Relaxed crystal structures

CaZnI (P-3m1), relaxed in r2SCAN+rVV10:
{"group": "P-3m1", "cell": {"a": 4.256, "c": 11.728}, "sites": [["Ca", "2c", 0, 0, 0.1902], ["Zn", "2d", "1/3", "2/3", 0.9954], ["I", "2d", "1/3", "2/3", 0.3526]]}

SrHgI (P4/nmm), relaxed in r2SCAN+rVV10:
{"group": "P4/nmm", "origin": 2, "cell": {"a": 4.298, "c": 11.105}, "sites": [["Hg", "2a", 0.75, 0.25, 0], ["Sr", "2c", 0.25, 0.25, 0.2396], ["I", "2c", 0.25, 0.25, 0.6233]]}

LiHgI (Cmcm), relaxed in r2SCAN+rVV10:
{"group": "Cmcm", "cell": {"a": 4.148, "b": 37.768, "c": 4.176}, "sites": [["Hg", "4c", 0, 0.0311, 0.25], ["Hg", "4c", 0, 0.451, 0.25], ["I", "4c", 0, 0.1289, 0.25], ["Li", "4c", 0, 0.3653, 0.25], ["Li", "4c", 0, 0.2068, 0.25], ["I", "4c", 0, 0.2894, 0.25]]}

SrBiI (I4/mmm), relaxed in PBEsol:
{"group": "I4/mmm", "cell": {"a": 4.534, "c": 19.931}, "sites": [["Bi", "4c", 0, 0.5, 0], ["Sr", "4e", 0, 0, 0.1343], ["I", "4e", 0, 0, 0.3103]]}
